Relaxed point defects in MgSb4Te7 (P-3m1)

Each is one defect in a periodic cell, named by the atoms that it adds and removes. Nearby atoms may have rearranged, and its site needn't be the most stable one. Unless it was free, the lattice is the bulk crystal's, which may come from another functional.

Mg in place of one Sb atom (Mg17Sb63Te112, charge -1), relaxed in r2SCAN+rVV10:
192
Lattice="17.1326 0 0 8.5663 14.8373 0 0 0 24.0423" pbc="T T T"
Mg 0.003 0.003 0.02
Mg 4.244 0.021 0.047
Mg 8.566 0 0.021
Mg 12.889 0.022 0.045
Mg 2.143 3.71 0.023
Mg 6.427 3.702 0.015
Mg 10.708 3.703 0.014
Mg 14.996 3.707 0.02
Mg 8.569 7.419 0.012
Mg 12.858 7.424 0.013
Mg 17.134 7.377 0.046
Mg 21.413 7.425 0.016
Mg 10.717 11.13 0.015
Mg 14.992 11.128 0.021
Mg 19.278 11.13 0.022
Mg 23.556 11.132 0.016
Te 6.428 1.222 1.633
Te 10.698 1.224 1.63
Te 4.288 4.944 1.637
Te 8.565 4.943 1.638
Te 12.847 4.943 1.633
Te 10.709 8.649 1.637
Te 6.427 8.651 1.639
Te 14.996 8.666 1.628
Te 19.268 8.666 1.63
Te 8.567 12.36 1.637
Te 12.86 12.36 1.631
Te 17.131 12.361 1.647
Te 21.403 12.36 1.63
Te 2.094 1.264 1.684
Te 15.039 1.259 1.679
Te 17.135 4.891 1.678
Mg 17.132 2.467 3.564
Sb 4.244 2.49 3.702
Sb 8.563 2.46 3.671
Sb 12.881 2.489 3.698
Sb 14.99 6.129 3.697
Sb 19.275 6.133 3.698
Sb 6.414 6.173 3.688
Sb 10.713 6.173 3.68
Sb 8.568 9.895 3.683
Sb 12.854 9.887 3.671
Sb 17.131 9.868 3.666
Sb 21.414 9.885 3.672
Sb 10.668 13.623 3.703
Sb 14.976 13.604 3.67
Sb 19.288 13.604 3.666
Sb 23.598 13.619 3.7
Te 12.862 0.004 5.348
Te 17.128 0.063 5.265
Te 10.708 3.707 5.346
Te 15.044 3.671 5.257
Te 19.214 3.675 5.261
Te 8.567 7.414 5.346
Te 12.848 7.413 5.344
Te 17.129 7.394 5.345
Te 21.406 7.411 5.35
Te 6.425 11.128 5.343
Te 10.708 11.125 5.346
Te 14.984 11.12 5.339
Te 19.275 11.123 5.333
Te 17.128 14.834 5.338
Te 4.264 0.006 5.355
Te 6.416 3.703 5.351
Te 2.14 1.241 8.333
Te 6.431 1.241 8.342
Te 10.716 1.241 8.342
Te 15.003 1.242 8.333
Te 4.289 4.946 8.34
Te 8.573 4.945 8.343
Te 17.137 4.942 8.333
Te 12.852 4.952 8.344
Te 6.429 8.654 8.343
Te 10.714 8.655 8.347
Te 14.998 8.655 8.342
Te 19.281 8.655 8.34
Te 8.574 12.36 8.342
Te 12.856 12.367 8.342
Te 17.14 12.366 8.345
Te 21.426 12.369 8.339
Sb 4.275 2.472 10.035
Sb 8.564 2.471 10.044
Sb 12.853 2.473 10.036
Sb 17.13 2.471 10.036
Sb 6.416 6.175 10.04
Sb 10.709 6.176 10.045
Sb 14.99 6.175 10.036
Sb 19.27 6.174 10.035
Sb 8.562 9.895 10.044
Sb 12.847 9.889 10.044
Sb 17.131 9.885 10.043
Sb 21.413 9.889 10.041
Sb 10.702 13.602 10.036
Sb 14.986 13.601 10.043
Sb 19.275 13.6 10.043
Sb 23.559 13.602 10.035
Te 0 0 12.019
Te 4.282 0.001 12.02
Te 8.567 -0.001 12.02
Te 12.851 0 12.02
Te 2.141 3.709 12.019
Te 6.424 3.708 12.022
Te 10.708 3.707 12.023
Te 14.991 3.709 12.019
Te 4.282 7.418 12.021
Te 8.566 7.418 12.031
Te 12.849 7.418 12.022
Te 17.133 7.417 12.02
Te 10.707 11.128 12.021
Te 14.992 11.128 12.02
Te 19.274 11.128 12.019
Te 23.555 11.129 12.022
Sb 2.144 1.239 13.994
Sb 6.427 1.24 13.997
Sb 10.71 1.239 13.998
Sb 14.993 1.239 13.995
Sb 4.287 4.949 13.996
Sb 12.849 4.95 13.996
Sb 17.135 4.948 13.994
Sb 8.569 4.951 13.997
Sb 6.43 8.655 13.996
Sb 10.709 8.657 13.997
Sb 14.993 8.656 13.997
Sb 19.277 8.657 13.997
Sb 8.569 12.364 13.996
Sb 12.851 12.367 13.997
Sb 17.134 12.366 14.001
Sb 21.418 12.368 13.998
Te 4.276 2.47 15.696
Te 8.56 2.468 15.697
Te 12.842 2.471 15.696
Te 17.126 2.471 15.696
Te 6.416 6.178 15.7
Te 10.705 6.182 15.701
Te 14.986 6.18 15.696
Te 19.267 6.179 15.696
Te 8.561 9.891 15.701
Te 12.846 9.892 15.697
Te 17.125 9.889 15.698
Te 21.407 9.891 15.696
Te 10.703 13.6 15.696
Te 14.984 13.599 15.697
Te 19.266 13.598 15.701
Te 23.55 13.6 15.696
Te 0.008 0.005 18.711
Te 4.29 0.006 18.711
Te 8.574 0.001 18.725
Te 12.857 0.007 18.716
Te 2.151 3.716 18.711
Te 6.432 3.716 18.711
Te 10.715 3.715 18.711
Te 14.999 3.717 18.711
Te 4.291 7.426 18.713
Te 8.575 7.425 18.709
Te 12.858 7.425 18.711
Te 17.142 7.425 18.715
Te 6.43 11.134 18.711
Te 10.716 11.134 18.71
Te 15.006 11.138 18.724
Te 19.275 11.139 18.724
Sb 2.148 1.243 20.381
Sb 6.428 1.241 20.385
Sb 10.715 1.242 20.388
Sb 14.997 1.245 20.382
Sb 4.287 4.954 20.383
Sb 8.571 4.952 20.378
Sb 12.856 4.953 20.382
Sb 17.14 4.955 20.381
Sb 6.43 8.664 20.379
Sb 10.716 8.663 20.378
Sb 15.001 8.663 20.387
Sb 19.278 8.665 20.387
Sb 8.569 12.372 20.381
Sb 12.857 12.374 20.384
Sb 17.138 12.373 20.406
Sb 21.418 12.375 20.389
Te 4.285 2.477 22.413
Te 8.57 2.479 22.411
Te 12.857 2.477 22.412
Te 17.14 2.476 22.417
Te 6.428 6.185 22.417
Te 10.715 6.184 22.416
Te 14.996 6.182 22.412
Te 19.281 6.185 22.412
Te 8.573 9.898 22.417
Te 12.852 9.895 22.409
Te 17.138 9.882 22.422
Te 21.425 9.895 22.41
Te 10.71 13.605 22.412
Te 14.982 13.612 22.423
Te 19.291 13.612 22.422
Te 23.565 13.606 22.412

Sb in place of one Te atom (Mg16Sb65Te111, charge -1), relaxed in r2SCAN+rVV10:
192
Lattice="17.1326 0 0 8.5663 14.8373 0 0 0 24.0423" pbc="T T T"
Te 2.137 1.234 1.623
Te 6.419 1.234 1.625
Te 10.704 1.235 1.623
Te 14.986 1.234 1.623
Te 4.277 4.943 1.622
Te 8.562 4.943 1.626
Te 12.846 4.944 1.623
Te 17.127 4.944 1.622
Te 6.42 8.653 1.626
Te 10.704 8.653 1.626
Te 14.987 8.653 1.625
Te 19.269 8.652 1.624
Te 8.562 12.363 1.623
Te 12.845 12.363 1.624
Te 17.128 12.363 1.624
Te 21.411 12.362 1.624
Sb 4.278 2.463 3.666
Sb 8.561 2.461 3.667
Sb 12.842 2.463 3.665
Sb 17.126 2.463 3.665
Sb 6.416 6.171 3.662
Sb 10.702 6.171 3.662
Sb 14.984 6.174 3.664
Sb 19.268 6.174 3.666
Sb 8.558 9.883 3.661
Sb 12.846 9.884 3.667
Sb 17.127 9.886 3.67
Sb 21.407 9.884 3.667
Sb 10.703 13.59 3.665
Sb 14.989 13.59 3.67
Sb 19.266 13.592 3.669
Sb 23.55 13.59 3.665
Te 6.414 3.697 5.338
Te 10.699 3.697 5.338
Te 14.981 3.698 5.337
Te 19.263 3.697 5.337
Te 8.555 7.406 5.331
Te 12.84 7.406 5.337
Te 17.122 7.406 5.338
Te 21.405 7.406 5.337
Te 10.697 11.116 5.337
Te 14.982 11.117 5.342
Te 19.264 11.119 5.341
Te 23.547 11.117 5.338
Te 12.84 14.825 5.339
Te 17.124 14.826 5.342
Te 21.407 14.826 5.338
Te 25.689 14.825 5.336
Te 8.575 4.957 8.344
Te 6.438 8.661 8.344
Te 10.715 8.662 8.345
Te 2.149 1.247 8.366
Te 15.005 1.249 8.365
Te 6.433 1.252 8.353
Te 10.723 1.254 8.355
Te 4.286 4.948 8.361
Te 12.863 4.952 8.36
Te 17.143 4.953 8.366
Te 14.995 8.656 8.352
Te 19.291 8.66 8.354
Te 8.575 12.377 8.359
Te 12.851 12.37 8.354
Te 17.142 12.373 8.354
Te 21.437 12.375 8.356
Sb 8.565 2.463 10.03
Sb 6.421 6.18 10.045
Sb 10.711 6.18 10.045
Sb 8.567 9.895 10.044
Sb 12.861 9.896 10.029
Sb 21.408 9.898 10.03
Sb 4.275 2.467 10.079
Sb 12.858 2.469 10.078
Sb 17.134 2.474 10.074
Sb 15.001 6.178 10.079
Sb 19.267 6.179 10.078
Sb 17.134 9.88 10.063
Sb 10.709 13.61 10.077
Sb 14.981 13.608 10.066
Sb 19.287 13.608 10.068
Sb 23.559 13.612 10.078
Te 0.002 0.007 12.037
Te 8.566 0.003 12.02
Te 6.424 3.712 12.025
Te 10.709 3.712 12.026
Te 14.997 3.708 12.037
Te 19.271 3.708 12.035
Te 4.286 7.418 12.025
Te 8.566 7.419 12.021
Te 12.849 7.416 12.028
Te 17.133 7.433 12.001
Te 6.428 11.13 12.027
Te 10.706 11.128 12.027
Te 14.99 11.126 12.021
Te 19.276 11.127 12.021
Te 12.861 14.831 12.002
Te 21.406 14.832 12.006
Sb 6.409 1.235 13.984
Sb 10.722 1.234 13.986
Sb 4.277 4.944 13.986
Sb 8.565 4.946 13.997
Sb 12.855 4.941 13.987
Sb 15.001 8.643 13.986
Sb 19.264 8.644 13.984
Sb 6.425 8.656 13.997
Sb 10.709 8.656 13.998
Sb 8.568 12.372 13.986
Sb 12.845 12.379 13.984
Sb 17.132 12.365 13.988
Sb 21.422 12.379 13.986
Sb 2.061 1.284 14.141
Sb 15.074 1.284 14.139
Sb 17.133 4.853 14.14
Te 4.281 2.477 15.714
Te 8.555 2.461 15.684
Te 12.835 2.472 15.714
Te 6.413 6.174 15.697
Te 10.698 6.171 15.696
Te 14.972 6.172 15.714
Te 19.277 6.175 15.715
Te 8.556 9.885 15.696
Te 12.845 9.888 15.685
Te 17.124 9.88 15.692
Te 21.402 9.884 15.684
Te 10.693 13.584 15.714
Te 14.979 13.598 15.692
Te 19.266 13.596 15.692
Te 23.555 13.585 15.714
Sb 17.129 2.467 15.863
Te 0.008 0.008 18.687
Te 4.294 0.012 18.693
Te 8.573 0.015 18.692
Te 12.853 0.014 18.692
Te 2.158 3.728 18.689
Te 6.438 3.727 18.696
Te 10.71 3.726 18.693
Te 14.993 3.726 18.688
Te 4.296 7.437 18.696
Te 8.574 7.433 18.696
Te 12.851 7.438 18.695
Te 17.14 7.437 18.692
Te 6.432 11.138 18.691
Te 10.717 11.136 18.693
Te 14.998 11.143 18.692
Te 19.281 11.143 18.692
Sb 2.147 1.247 20.357
Sb 10.71 1.25 20.363
Sb 14.995 1.246 20.356
Sb 6.431 1.25 20.363
Sb 4.292 4.961 20.365
Sb 8.571 4.96 20.367
Sb 12.848 4.96 20.361
Sb 17.137 4.959 20.357
Sb 6.431 8.668 20.366
Sb 10.709 8.666 20.367
Sb 14.993 8.669 20.362
Sb 19.28 8.669 20.363
Sb 8.57 12.37 20.359
Sb 12.853 12.375 20.363
Sb 17.136 12.377 20.362
Sb 21.42 12.375 20.361
Te 4.284 2.48 22.4
Te 8.57 2.48 22.403
Te 12.855 2.479 22.399
Te 17.135 2.479 22.397
Te 6.429 6.189 22.405
Te 10.712 6.188 22.406
Te 14.996 6.188 22.399
Te 19.275 6.188 22.4
Te 8.569 9.899 22.406
Te 12.854 9.898 22.403
Te 17.136 9.899 22.402
Te 21.418 9.899 22.402
Te 10.71 13.608 22.4
Te 14.995 13.607 22.402
Te 19.277 13.607 22.402
Te 23.561 13.608 22.399
Mg 4.282 0.002 24.033
Mg 8.566 0.002 24.034
Mg 12.849 0.002 24.033
Mg 17.132 0.003 24.033
Mg 6.424 3.71 24.036
Mg 10.708 3.71 24.035
Mg 14.991 3.711 24.033
Mg 19.272 3.711 24.033
Mg 8.567 7.421 24.038
Mg 12.85 7.42 24.036
Mg 17.131 7.421 24.034
Mg 21.414 7.421 24.035
Mg 10.708 11.131 24.036
Mg 14.991 11.13 24.035
Mg 19.273 11.129 24.034
Mg 23.556 11.131 24.036
